Relaxed point defects in Er4Zr3O12 (P-1)

Each is one defect in a periodic cell, named by the atoms that it adds and removes. Nearby atoms may have rearranged, and its site needn't be the most stable one. Unless it was free, the lattice is the bulk crystal's, which may come from another functional.

One Er vacancy (Er15O48Zr12, charge +1), loosely relaxed in HSE06:
75
Lattice="7.3194 -6.2343 0.0047 7.2576 1.2885 -6.2786 10.5214 4.9459 6.2742" pbc="T T T"
O 13.945 -3.111 -5.632
Er 11.676 -3.272 -5.443
O 10.131 -1.556 -5.162
Zr 14.476 -1.374 -4.638
O 7.45 0.192 -4.482
Zr 8.345 -1.576 -4.084
Er 11.393 -0.14 -3.785
O 11.244 -4.295 -3.557
O 12.671 -1.997 -3.617
O 10.223 1.951 -3.358
O 15.575 -0.796 -2.823
O 9.665 -0.783 -2.719
O 13.661 3.201 -2.634
O 8.296 -2.999 -2.5
Er 14.724 1.284 -2.464
O 9.098 2.139 -2.51
Er 9.366 -4.924 -2.423
Zr 12.35 -3.379 -2.009
O 12.344 0.9 -1.965
O 18.513 0.896 -1.916
O 5.784 0.979 -1.895
Zr 11.748 2.909 -1.915
O 9.601 2.868 -1.368
O 10.652 -3.421 -1.07
O 16.001 2.807 -1.125
O 13.219 -1.843 -0.877
Er 9.11 -1.567 -0.832
Er 15.413 -1.562 -0.787
Er 14.459 4.553 -0.826
O 19.503 -1.859 -0.636
O 6.849 -1.938 -0.419
O 14.543 0.489 -0.35
O 20.791 0.496 -0.416
O 1.933 0.499 -0.347
O 8.164 0.383 -0.133
Zr 12.55 -0.001 -0.04
Zr 6.221 0.12 -0.021
Zr 18.845 0.073 0.036
Zr 17.775 6.156 0.029
O 10.63 -0.505 0.408
O 16.883 -0.497 0.364
O 23.092 -0.469 0.411
O 4.225 -0.438 0.497
O 11.87 1.931 0.456
O 5.568 1.953 0.684
Er 9.615 1.618 0.825
O 18.235 1.848 0.825
Er 10.646 -4.528 0.865
Er 15.975 1.737 0.891
O 9.178 -2.798 1.104
O 15.41 -2.838 1.062
O 14.384 3.388 1.111
O 12.852 -0.967 1.884
O 19.071 -0.939 1.937
O 6.465 -0.779 1.938
Zr 12.543 3.339 2.013
Zr 13.611 -2.897 2.076
Er 16.705 -1.361 2.443
Er 10.399 -1.409 2.458
Er 15.637 4.891 2.472
O 10.441 2.942 2.56
O 9.33 0.533 2.697
O 15.629 0.582 2.728
O 11.54 -3.27 2.772
O 16.689 2.996 2.79
O 14.803 -1.925 3.543
O 12.613 1.877 3.477
O 13.684 4.317 3.537
Er 13.742 0.049 3.807
Zr 10.534 1.597 4.15
O 17.55 -0.418 4.32
Zr 16.787 1.552 4.27
O 14.937 1.536 5.152
O 11.159 3.11 5.388
Er 13.403 3.254 5.448

One Er vacancy (Er15O48Zr12, atomic moments summing to 0.9 μB), loosely relaxed in HSE06:
75
Lattice="7.3194 -6.2343 0.0047 7.2576 1.2885 -6.2786 10.5214 4.9459 6.2742" pbc="T T T"
O 13.96 -3.104 -5.64
Er 11.684 -3.275 -5.451
O 10.132 -1.562 -5.175
Zr 14.501 -1.372 -4.631
O 7.44 0.166 -4.492
Zr 8.352 -1.592 -4.087
Er 11.433 -0.16 -3.822
O 9.041 2.325 -3.703
O 11.247 -4.297 -3.568
O 12.668 -2.003 -3.64
O 10.242 1.874 -3.376
O 15.564 -0.81 -2.828
O 9.677 -0.772 -2.744
O 13.642 3.203 -2.557
O 8.305 -2.997 -2.491
Er 9.371 -4.924 -2.437
Er 14.703 1.291 -2.44
Zr 12.356 -3.373 -2.019
O 12.257 0.889 -1.941
O 18.519 0.895 -1.9
O 5.783 0.986 -1.886
Zr 11.589 2.907 -1.737
O 10.662 -3.428 -1.074
O 16.018 2.795 -1.108
O 13.249 -1.875 -0.901
O 9.79 3.076 -0.946
Er 15.506 -1.657 -0.772
Er 9.118 -1.533 -0.84
Er 14.477 4.521 -0.814
O 19.602 -1.867 -0.493
O 6.858 -1.93 -0.415
O 1.942 0.473 -0.395
O 20.782 0.528 -0.403
O 14.536 0.493 -0.346
O 8.159 0.396 -0.139
Zr 12.568 -0.043 -0.044
Zr 6.215 0.126 -0.011
Zr 17.781 6.158 0.03
Zr 18.852 0.056 0.052
O 4.233 -0.478 0.442
O 10.631 -0.495 0.396
O 16.869 -0.461 0.4
O 23.1 -0.457 0.418
O 11.948 1.883 0.526
O 5.538 1.927 0.746
Er 9.616 1.678 0.79
Er 10.607 -4.55 0.853
Er 15.982 1.715 0.896
O 18.251 1.834 0.853
O 15.336 -2.834 1.146
O 9.189 -2.75 1.067
O 14.426 3.386 1.142
O 12.801 -1.011 1.918
O 6.45 -0.788 1.948
O 19.057 -0.923 1.966
Zr 12.545 3.353 1.979
Zr 13.566 -2.95 2.171
Er 10.405 -1.401 2.453
Er 16.673 -1.366 2.457
Er 15.64 4.881 2.471
O 10.443 2.955 2.553
O 9.324 0.533 2.718
O 15.616 0.586 2.744
O 16.7 2.993 2.811
O 11.458 -3.306 2.872
O 12.612 1.891 3.483
O 13.692 4.323 3.523
O 14.791 -1.906 3.588
Er 13.726 0.049 3.816
Zr 10.531 1.592 4.13
O 17.539 -0.417 4.328
Zr 16.791 1.554 4.283
O 14.941 1.539 5.154
O 11.141 3.109 5.384
Er 13.393 3.241 5.414

One Er vacancy (Er15O48Zr12, charge -1), loosely relaxed in HSE06:
75
Lattice="7.3194 -6.2343 0.0047 7.2576 1.2885 -6.2786 10.5214 4.9459 6.2742" pbc="T T T"
Er 11.64 -3.286 -5.446
O 10.103 -1.577 -5.198
Zr 14.459 -1.451 -4.704
O 7.422 0.169 -4.499
Zr 8.33 -1.612 -4.11
Er 11.378 -0.068 -3.832
O 12.621 -2.025 -3.687
O 11.251 -4.341 -3.576
O 10.566 1.889 -3.561
O 15.352 -2.218 -2.911
O 9.641 -0.796 -2.772
O 15.759 -0.787 -2.772
O 13.618 3.175 -2.61
O 8.312 -3.041 -2.527
Er 9.405 -4.938 -2.411
Er 14.657 1.315 -2.427
Zr 12.392 -3.348 -2.052
Zr 11.471 2.825 -2.029
O 12.341 0.853 -1.896
O 18.533 0.872 -1.926
O 5.835 1.009 -1.908
O 10.691 -3.419 -1.114
O 15.98 2.784 -1.112
Er 9.136 -1.556 -0.866
O 9.836 2.964 -0.917
O 13.265 -1.918 -0.833
Er 14.398 4.497 -0.81
Er 15.518 -1.794 -0.714
O 19.532 -1.879 -0.623
O 6.873 -1.932 -0.491
O 14.591 0.455 -0.371
O 20.774 0.493 -0.399
O 1.926 0.489 -0.327
O 8.199 0.368 -0.128
Zr 12.626 -0.038 -0.032
Zr 18.842 -0.04 0.022
Zr 6.247 0.11 -0.046
Zr 17.762 6.124 0.004
O 4.298 -0.534 0.339
O 10.664 -0.509 0.341
O 16.874 -0.519 0.424
O 23.082 -0.487 0.402
O 6.63 -4.374 0.495
O 12.02 1.775 0.734
O 5.593 1.89 0.75
Er 9.675 1.629 0.799
O 18.224 1.816 0.794
Er 10.664 -4.56 0.913
Er 15.992 1.684 0.897
O 9.178 -2.743 1.056
O 15.387 -2.886 1.171
O 14.415 3.371 1.151
O 12.85 -0.99 1.923
O 6.496 -0.848 1.947
O 19.091 -0.969 1.958
Zr 12.56 3.301 2.043
Zr 13.587 -2.954 2.147
Er 10.499 -1.355 2.37
Er 16.698 -1.395 2.475
Er 15.653 4.877 2.463
O 10.442 2.918 2.602
O 9.314 0.486 2.741
O 15.624 0.557 2.748
O 11.508 -3.205 2.755
O 16.699 2.969 2.8
O 14.798 -1.938 3.596
O 12.619 1.879 3.578
O 13.717 4.307 3.557
Er 13.73 0.025 3.832
Zr 10.518 1.553 4.172
O 17.565 -0.45 4.306
Zr 16.802 1.523 4.296
O 14.936 1.511 5.149
O 11.12 3.102 5.393
Er 13.402 3.21 5.427

One Er vacancy (Er15O48Zr12, charge -2, atomic moments summing to 0.8 μB), relaxed in HSE06:
75
Lattice="7.3194 -6.2343 0.0047 7.2576 1.2885 -6.2786 10.5214 4.9459 6.2742" pbc="T T T"
Zr 7.255 1.29 -6.261
O 13.945 -3.076 -5.58
Er 11.688 -3.234 -5.432
O 10.092 -1.522 -5.157
O 7.422 0.226 -4.488
Zr 8.235 -1.601 -4.279
Zr 14.561 -1.674 -4.134
Er 11.49 -0.004 -3.883
O 11.335 -4.343 -3.591
O 12.439 -1.972 -3.62
O 10.532 1.9 -3.591
O 8.414 -2.933 -2.672
O 9.596 -0.655 -2.725
O 15.797 -0.603 -2.704
O 13.618 3.227 -2.669
O 14.584 -2.96 -2.609
Er 14.694 1.322 -2.458
Er 9.491 -4.859 -2.438
Zr 12.58 -3.361 -2.053
Zr 11.482 2.856 -2.083
O 5.747 0.866 -1.877
O 12.315 0.893 -1.902
O 18.54 0.925 -1.942
O 10.722 -3.387 -1.122
O 15.974 2.832 -1.129
O 9.845 3.003 -0.982
Er 15.463 -1.802 -0.878
Er 14.404 4.527 -0.86
O 6.854 -1.861 -0.762
Er 9.093 -1.661 -0.752
O 19.529 -1.843 -0.666
O 13.175 -1.907 -0.638
O 1.959 0.515 -0.376
O 14.532 0.496 -0.388
O 20.768 0.552 -0.385
Zr 6.282 0.026 -0.072
O 8.23 0.347 -0.125
Zr 12.581 -0.027 0.004
Zr 18.828 -0.029 -0.021
O 4.304 -0.523 0.348
O 23.104 -0.45 0.342
O 10.622 -0.529 0.38
O 16.863 -0.485 0.377
O 5.65 1.848 0.746
O 18.182 1.88 0.683
Er 9.661 1.685 0.775
Er 15.934 1.686 0.825
O 11.971 1.819 0.753
Er 10.719 -4.535 0.857
O 9.125 -2.835 1.14
O 15.411 -2.838 1.135
O 14.387 3.416 1.115
O 19.102 -0.891 1.929
O 6.516 -0.988 1.971
O 12.858 -0.913 1.955
Zr 12.542 3.355 2.029
Zr 13.585 -2.901 2.065
Er 10.388 -1.34 2.446
Er 16.671 -1.339 2.425
Er 15.648 4.906 2.429
O 10.46 3.023 2.625
O 11.508 -3.178 2.687
O 9.343 0.627 2.718
O 15.588 0.599 2.704
O 16.688 2.97 2.657
O 13.708 4.34 3.536
O 14.801 -1.893 3.565
O 12.623 1.934 3.584
Er 13.716 0.057 3.826
Zr 10.528 1.615 4.168
Zr 16.791 1.609 4.207
O 17.571 -0.333 4.318
O 14.97 1.55 5.139
Er 13.399 3.264 5.414
O 11.138 3.135 5.453

One Er vacancy (Er15O48Zr12, charge -3), loosely relaxed in HSE06:
75
Lattice="7.3194 -6.2343 0.0047 7.2576 1.2885 -6.2786 10.5214 4.9459 6.2742" pbc="T T T"
O 13.939 -3.057 -5.622
Er 11.679 -3.221 -5.441
O 10.076 -1.54 -5.212
O 7.424 0.213 -4.511
Zr 14.557 -1.651 -4.168
Zr 8.329 -1.567 -4.117
Er 11.353 -0.034 -3.81
O 11.334 -4.344 -3.596
O 12.44 -1.97 -3.649
O 10.549 1.954 -3.582
O 9.589 -0.756 -2.738
O 15.798 -0.589 -2.71
O 13.621 3.234 -2.661
O 8.335 -3.051 -2.597
O 14.584 -2.943 -2.636
Er 14.69 1.325 -2.459
Er 9.501 -4.873 -2.424
Zr 12.577 -3.357 -2.076
Zr 11.489 2.87 -2.074
O 5.741 0.875 -1.858
O 12.311 0.899 -1.894
O 18.534 0.938 -1.938
O 10.74 -3.394 -1.126
O 15.994 2.834 -1.127
O 9.841 3.017 -0.985
Er 15.46 -1.794 -0.895
Er 14.405 4.536 -0.853
O 6.843 -1.845 -0.758
Er 9.113 -1.611 -0.834
O 13.173 -1.893 -0.661
O 19.544 -1.855 -0.621
O 1.954 0.518 -0.371
O 14.545 0.504 -0.385
O 20.778 0.54 -0.407
O 8.203 0.365 -0.076
Zr 6.267 0.009 -0.033
Zr 12.59 -0.017 0.001
Zr 18.831 0.005 0.001
Zr 17.767 6.221 0.011
O 4.279 -0.527 0.382
O 10.629 -0.512 0.369
O 16.868 -0.486 0.363
O 23.095 -0.449 0.356
O 11.975 1.824 0.738
Er 9.657 1.689 0.76
Er 15.988 1.703 0.839
O 18.234 1.846 0.768
O 5.637 1.855 0.77
Er 10.711 -4.528 0.859
O 9.132 -2.822 1.131
O 15.402 -2.828 1.121
O 14.412 3.412 1.115
O 12.865 -0.906 1.945
O 19.104 -0.893 1.941
O 6.512 -0.982 1.989
Zr 12.554 3.363 2.003
Zr 13.585 -2.897 2.066
Er 10.372 -1.333 2.425
Er 16.671 -1.34 2.417
Er 15.676 4.898 2.439
O 10.46 3.02 2.583
O 11.524 -3.138 2.717
O 9.336 0.636 2.708
O 15.596 0.6 2.697
O 16.707 2.973 2.694
O 13.718 4.327 3.526
O 14.798 -1.892 3.56
O 12.622 1.931 3.552
Er 13.72 0.067 3.818
Zr 10.533 1.628 4.14
Zr 16.803 1.587 4.228
O 17.518 -0.4 4.324
O 14.95 1.544 5.133
O 11.128 3.16 5.382
Er 13.395 3.259 5.419

One Zr vacancy (Er16O48Zr11, charge -4), loosely relaxed in r2SCAN:
75
Lattice="7.3194 -6.2343 0.0047 7.2576 1.2885 -6.2786 10.5214 4.9459 6.2742" pbc="T T T"
Er 11.69 -3.17 -5.418
O 10.061 -1.532 -5.177
O 7.578 0.389 -4.358
Zr 8.297 -1.611 -4.105
Er 11.502 -0.055 -3.853
O 11.331 -4.402 -3.632
O 12.323 -2.006 -3.62
O 10.353 1.891 -3.545
O 9.513 -0.651 -2.682
O 8.353 -3.063 -2.598
O 13.651 3.224 -2.618
Er 14.701 1.24 -2.465
Er 9.511 -4.899 -2.438
O 14.615 -3.128 -2.387
O 16.001 -0.464 -2.445
Er 8.436 1.358 -2.443
Zr 12.594 -3.311 -2.124
O 5.919 0.858 -1.964
Zr 11.532 2.863 -2.031
O 12.269 0.9 -1.902
O 18.601 0.951 -1.927
O 10.719 -3.451 -1.175
O 9.729 2.837 -1.097
O 15.99 2.81 -1.089
Er 15.376 -1.73 -0.909
O 6.875 -1.766 -0.824
Er 14.413 4.509 -0.827
O 19.481 -1.858 -0.693
O 13.088 -1.785 -0.744
Er 9.131 -1.741 -0.746
O 8.227 0.54 -0.38
O 20.82 0.49 -0.376
O 1.96 0.511 -0.346
O 14.488 0.535 -0.282
Zr 6.255 0.005 0.039
Zr 12.539 -0.002 0.029
Zr 18.826 0.008 -0.012
O 6.477 -4.343 0.104
O 4.287 -0.548 0.329
O 23.168 -0.591 0.408
O 16.871 -0.492 0.41
O 10.556 -0.414 0.395
O 11.91 1.916 0.66
O 18.244 1.856 0.741
O 5.605 1.964 0.654
Er 9.66 1.692 0.826
Er 10.673 -4.455 0.856
Er 15.983 1.688 0.894
O 9.372 -2.794 1.097
O 15.401 -2.839 1.131
O 14.372 3.359 1.122
O 12.861 -0.941 1.95
O 19.162 -0.916 1.891
O 6.389 -0.529 1.976
Zr 12.54 3.347 2.03
Zr 13.585 -2.934 2.092
Er 16.664 -1.352 2.424
Er 10.304 -1.424 2.451
Er 15.642 4.859 2.478
O 10.444 3.009 2.621
O 9.313 0.635 2.709
O 16.743 2.989 2.662
O 11.543 -3.224 2.756
O 15.631 0.588 2.779
O 12.599 1.913 3.542
O 14.816 -1.902 3.595
O 13.725 4.303 3.556
Er 13.709 0.049 3.844
O 17.68 -0.514 4.207
Zr 10.51 1.592 4.175
Zr 16.823 1.487 4.414
O 14.855 1.59 5.107
Er 13.368 3.244 5.438
O 11.104 3.124 5.451
Zr 17.823 -1.259 6.23

One Zr vacancy (Er16O48Zr11, charge -2), loosely relaxed in r2SCAN:
75
Lattice="7.3194 -6.2343 0.0047 7.2576 1.2885 -6.2786 10.5214 4.9459 6.2742" pbc="T T T"
Er 11.709 -3.173 -5.351
O 10.085 -1.524 -5.139
O 7.566 0.395 -4.35
Zr 8.267 -1.614 -4.133
Er 11.492 -0.092 -3.827
O 10.332 1.87 -3.555
O 11.32 -4.387 -3.524
O 12.289 -2.015 -3.451
O 15.979 -0.732 -2.951
O 13.643 3.223 -2.747
O 8.359 -3.053 -2.62
O 9.47 -0.645 -2.648
Er 14.709 1.303 -2.609
Er 8.412 1.361 -2.45
Er 9.472 -4.9 -2.418
O 14.565 -3.138 -2.335
Zr 11.541 2.911 -2.132
Zr 12.577 -3.348 -1.985
O 5.921 0.828 -1.944
O 12.248 0.938 -1.899
O 18.571 0.95 -1.915
O 9.759 2.841 -1.133
O 15.961 2.828 -1.133
O 10.616 -3.376 -0.966
Er 15.417 -1.754 -0.938
Er 14.416 4.517 -0.871
O 6.904 -1.788 -0.827
O 19.476 -1.836 -0.79
Er 9.114 -1.661 -0.82
O 13.182 -1.892 -0.497
O 14.587 0.441 -0.539
O 8.258 0.524 -0.362
O 20.836 0.507 -0.359
O 1.937 0.52 -0.336
Zr 6.284 -0.04 0.025
Zr 12.604 0.021 -0.042
Zr 18.862 0.009 0.01
O 6.49 -4.33 0.136
O 4.261 -0.494 0.346
O 10.632 -0.518 0.335
O 16.885 -0.495 0.339
O 23.137 -0.575 0.425
O 5.635 1.903 0.584
O 11.961 1.835 0.747
O 18.221 1.871 0.709
Er 10.78 -4.652 0.845
Er 9.701 1.709 0.804
Er 15.98 1.691 0.849
O 15.453 -2.835 1.054
O 14.356 3.347 1.097
Zr 13.605 -2.873 1.943
O 8.874 -2.467 1.875
O 19.158 -0.93 1.887
O 12.875 -0.857 1.961
O 6.339 -0.581 1.965
Zr 12.563 3.326 2.076
Er 16.685 -1.343 2.398
Er 10.605 -1.239 2.429
Er 15.625 4.857 2.488
O 11.535 -3.23 2.568
O 10.45 3.009 2.627
O 16.73 2.982 2.647
O 9.363 0.614 2.684
O 15.632 0.59 2.741
O 14.806 -1.911 3.527
O 12.602 1.914 3.601
O 13.715 4.302 3.572
Er 13.754 0.067 3.862
O 17.657 -0.508 4.212
Zr 10.518 1.632 4.207
Zr 16.815 1.48 4.401
O 14.877 1.591 5.131
O 11.103 3.121 5.494
Er 13.363 3.231 5.456
Zr 17.794 -1.254 6.255

One Zr vacancy (Er16O48Zr11), loosely relaxed in r2SCAN:
75
Lattice="7.3194 -6.2343 0.0047 7.2576 1.2885 -6.2786 10.5214 4.9459 6.2742" pbc="T T T"
O 14.177 -3.034 -5.549
Er 11.725 -3.186 -5.332
O 10.151 -1.532 -5.148
O 15.066 -2.427 -4.538
O 7.59 0.368 -4.375
Zr 8.319 -1.609 -4.234
Er 11.546 -0.067 -3.841
O 10.349 1.84 -3.56
O 11.238 -4.369 -3.538
O 12.379 -2.026 -3.509
O 8.337 -3.013 -2.68
O 9.474 -0.606 -2.688
O 13.585 3.233 -2.625
O 15.931 -0.555 -2.52
Er 8.473 1.289 -2.49
Er 14.697 1.26 -2.462
Er 9.406 -4.916 -2.442
O 6.185 1.256 -2.109
Zr 11.495 2.879 -2.052
Zr 12.365 -3.273 -1.97
O 12.226 0.902 -1.885
O 18.582 0.897 -1.945
O 9.574 2.862 -1.196
O 10.582 -3.389 -1.07
O 15.969 2.848 -1.121
O 6.786 -1.699 -0.889
O 13.281 -1.82 -0.837
Er 9.031 -1.673 -0.84
Er 15.491 -1.565 -0.751
Er 14.376 4.532 -0.83
O 19.415 -1.868 -0.687
O 1.972 0.438 -0.4
O 8.271 0.508 -0.398
O 14.476 0.536 -0.301
O 20.794 0.508 -0.315
Zr 12.517 -0.031 0.02
Zr 18.843 0.009 0.03
Zr 6.292 0.068 0.089
O 4.313 -0.477 0.317
O 10.564 -0.656 0.409
O 23.154 -0.418 0.418
O 16.855 -0.454 0.479
O 5.561 2.003 0.549
O 11.871 1.838 0.71
O 18.213 1.877 0.687
Er 15.936 1.731 0.849
Er 10.693 -4.621 0.853
Er 9.632 1.717 0.851
O 8.957 -3.069 1.068
O 14.365 3.435 1.115
O 15.42 -2.853 1.17
O 12.865 -0.965 1.934
O 19.09 -0.938 1.96
O 6.41 -0.5 1.958
Zr 13.574 -2.927 2.083
Zr 12.551 3.328 2.065
Er 10.334 -1.395 2.535
Er 16.658 -1.342 2.502
Er 15.642 4.964 2.466
O 16.712 3.046 2.607
O 11.464 -3.272 2.655
O 9.333 0.61 2.705
O 15.577 0.637 2.733
O 10.452 3.012 2.693
O 14.788 -1.895 3.597
O 12.637 1.921 3.6
O 13.764 4.321 3.561
Er 13.719 0.038 3.868
Zr 10.522 1.567 4.2
Zr 16.768 1.661 4.174
O 17.527 -0.36 4.385
O 14.997 1.507 5.205
Er 13.443 3.217 5.426
O 11.174 3.032 5.571
Zr 10.559 4.842 6.229

One Zr vacancy (Er16O48Zr11, charge +2), loosely relaxed in r2SCAN:
75
Lattice="7.3194 -6.2343 0.0047 7.2576 1.2885 -6.2786 10.5214 4.9459 6.2742" pbc="T T T"
Er 11.677 -3.177 -5.315
O 10.148 -1.526 -5.158
O 7.578 0.406 -4.369
Zr 8.293 -1.585 -4.289
Er 11.536 -0.078 -3.842
O 10.344 1.842 -3.558
O 11.213 -4.346 -3.499
O 12.371 -2.029 -3.474
O 15.331 -2.154 -3.359
O 15.889 -0.921 -2.927
O 8.343 -2.993 -2.737
O 9.462 -0.576 -2.718
O 13.563 3.239 -2.681
Er 8.46 1.333 -2.495
Er 14.643 1.362 -2.535
Er 9.379 -4.912 -2.445
O 6.163 1.264 -2.088
Zr 11.469 2.905 -2.086
Zr 12.323 -3.278 -1.935
O 12.239 0.93 -1.905
O 18.577 0.903 -1.929
O 9.605 2.861 -1.163
O 15.935 2.888 -1.147
O 10.517 -3.37 -0.968
O 6.833 -1.721 -0.892
Er 9.059 -1.616 -0.944
O 13.3 -1.855 -0.785
O 19.407 -1.833 -0.759
Er 14.371 4.575 -0.835
Er 15.501 -1.647 -0.707
O 14.548 0.483 -0.473
O 1.977 0.425 -0.416
O 8.282 0.519 -0.405
O 20.79 0.52 -0.304
Zr 12.559 0.002 -0.054
Zr 6.313 0.044 0.066
Zr 18.847 0.003 0.052
O 4.319 -0.476 0.319
O 10.595 -0.642 0.372
O 16.847 -0.48 0.429
O 23.158 -0.33 0.444
O 18.168 1.887 0.636
O 5.583 1.968 0.558
O 11.902 1.812 0.733
Er 10.738 -4.714 0.834
O 7.175 -4.232 0.807
Er 15.911 1.745 0.814
Er 9.653 1.696 0.863
O 15.421 -2.841 1.135
O 14.344 3.446 1.091
O 8.279 -3.57 1.291
O 12.841 -0.936 1.928
O 6.43 -0.562 1.935
Zr 13.573 -2.917 2.036
O 19.06 -0.958 1.96
Zr 12.559 3.315 2.089
Er 10.639 -1.255 2.47
Er 16.67 -1.34 2.502
Er 15.629 4.985 2.476
O 11.406 -3.264 2.569
O 16.698 3.065 2.567
O 9.334 0.515 2.731
O 15.576 0.639 2.695
O 10.425 2.976 2.709
O 14.777 -1.894 3.566
O 12.629 1.919 3.635
O 13.758 4.324 3.553
Er 13.759 0.058 3.885
Zr 16.771 1.684 4.127
Zr 10.512 1.58 4.251
O 17.524 -0.329 4.396
O 15.035 1.502 5.214
Er 13.455 3.223 5.419
O 11.169 3.032 5.626
Zr 10.567 4.842 6.231

One Zr vacancy (Er16O48Zr11, charge +4, atomic moments summing to 1.8 μB), loosely relaxed in r2SCAN:
75
Lattice="7.3194 -6.2343 0.0047 7.2576 1.2885 -6.2786 10.5214 4.9459 6.2742" pbc="T T T"
O 13.451 -4.308 -5.787
Er 11.434 -3.166 -5.352
O 10.093 -1.506 -5.164
O 7.648 0.352 -4.688
Zr 8.294 -1.719 -4.193
Zr 14.614 -1.533 -4.143
Er 11.376 -0.051 -3.8
O 12.498 -2.006 -3.714
O 11.321 -4.41 -3.598
O 10.292 1.865 -3.558
O 9.413 -0.602 -2.752
O 8.421 -3.021 -2.698
O 14.633 -3.026 -2.703
O 15.753 -0.616 -2.733
O 13.583 3.215 -2.69
Er 9.317 -4.972 -2.448
Er 14.64 1.329 -2.45
Er 8.454 1.378 -2.396
Zr 12.542 -3.399 -2.061
Zr 11.468 2.87 -2.111
O 18.579 0.812 -1.995
O 6.061 0.868 -2.007
O 12.251 0.918 -1.93
O 10.663 -3.598 -1.135
O 9.661 2.799 -1.124
O 15.962 2.915 -1.118
Er 14.26 4.451 -0.958
Er 9.151 -1.734 -0.85
O 13.142 -1.874 -0.771
O 19.369 -1.856 -0.802
Er 15.428 -1.7 -0.826
O 6.891 -1.965 -0.636
O 8.245 0.47 -0.357
O 14.516 0.51 -0.4
O 20.9 0.342 -0.33
O 1.661 0.083 -0.109
Zr 6.306 -0.02 0.01
Zr 12.543 -0.025 -0.005
Zr 18.808 -0.047 -0.036
O 18.435 5.406 0.173
O 4.277 -0.452 0.372
O 10.578 -0.535 0.357
O 16.864 -0.452 0.401
O 6.932 -4.549 0.464
O 18.227 2.019 0.454
O 5.653 1.861 0.619
Er 9.658 1.699 0.844
Er 15.923 1.717 0.814
O 11.945 1.839 0.792
Er 10.732 -4.548 0.889
O 9.099 -2.893 1.105
O 15.42 -2.847 1.099
O 14.373 3.539 1.119
O 12.826 -0.951 1.914
O 19.157 -0.983 1.882
Zr 13.595 -2.911 2.005
O 6.519 -0.898 1.963
Zr 12.505 3.296 2.116
Er 10.43 -1.4 2.396
Er 16.65 -1.339 2.475
O 11.484 -3.287 2.58
O 16.775 3.045 2.622
Er 15.495 4.826 2.586
O 9.34 0.556 2.735
O 15.5 0.669 2.693
O 10.435 2.99 2.74
O 14.768 -1.907 3.548
O 13.728 4.316 3.651
Er 13.697 0.008 3.822
O 12.517 1.971 3.854
O 17.628 -0.248 4.108
Zr 10.452 1.438 4.165
Zr 16.801 1.554 4.157
O 15.006 1.467 5.214
Er 13.605 3.134 5.452

One Zr vacancy (Er16O48Zr11, charge -3, atomic moments summing to 0.8 μB), loosely relaxed in r2SCAN:
75
Lattice="7.3194 -6.2343 0.0047 7.2576 1.2885 -6.2786 10.5214 4.9459 6.2742" pbc="T T T"
Er 11.697 -3.176 -5.404
O 10.067 -1.526 -5.166
O 7.572 0.392 -4.356
Zr 8.287 -1.608 -4.117
Er 11.5 -0.065 -3.853
O 11.31 -4.386 -3.59
O 12.325 -2.004 -3.593
O 10.349 1.885 -3.536
O 9.503 -0.638 -2.681
O 8.35 -3.05 -2.599
O 16 -0.555 -2.571
O 13.654 3.217 -2.626
Er 14.695 1.257 -2.502
Er 9.486 -4.899 -2.429
O 14.609 -3.118 -2.391
Er 8.434 1.36 -2.449
Zr 12.582 -3.306 -2.1
O 5.914 0.873 -1.951
Zr 11.539 2.866 -2.023
O 12.27 0.899 -1.903
O 18.582 0.943 -1.921
O 10.688 -3.415 -1.113
O 9.727 2.83 -1.099
O 15.984 2.81 -1.098
Er 15.374 -1.751 -0.886
O 6.873 -1.763 -0.821
Er 9.102 -1.698 -0.793
Er 14.418 4.514 -0.827
O 19.487 -1.859 -0.693
O 13.101 -1.803 -0.71
O 8.233 0.532 -0.379
O 20.821 0.498 -0.373
O 1.95 0.518 -0.338
O 14.522 0.503 -0.347
Zr 6.254 0.004 0.03
Zr 12.556 0.004 0.01
Zr 18.839 0.009 0.002
O 6.484 -4.331 0.108
O 4.276 -0.527 0.335
O 23.15 -0.568 0.428
O 16.873 -0.502 0.374
O 10.572 -0.437 0.379
O 11.917 1.906 0.659
O 18.235 1.857 0.743
O 5.609 1.956 0.652
Er 9.663 1.69 0.827
Er 10.712 -4.529 0.871
Er 15.979 1.693 0.887
O 9.373 -2.783 1.121
O 15.404 -2.844 1.122
O 14.371 3.358 1.122
O 19.146 -0.919 1.899
O 12.846 -0.934 1.953
O 6.388 -0.542 1.971
Zr 12.54 3.346 2.037
Zr 13.592 -2.932 2.091
Er 10.424 -1.362 2.438
Er 16.672 -1.35 2.416
Er 15.63 4.866 2.489
O 10.44 3.002 2.621
O 11.547 -3.234 2.742
O 9.326 0.612 2.71
O 16.734 2.994 2.666
O 15.629 0.586 2.767
O 12.596 1.912 3.55
O 14.813 -1.904 3.584
O 13.714 4.308 3.561
Er 13.718 0.055 3.849
O 17.671 -0.512 4.209
Zr 10.513 1.606 4.186
Zr 16.815 1.486 4.407
O 14.856 1.587 5.114
Er 13.364 3.242 5.442
O 11.101 3.125 5.467
Zr 17.811 -1.253 6.24
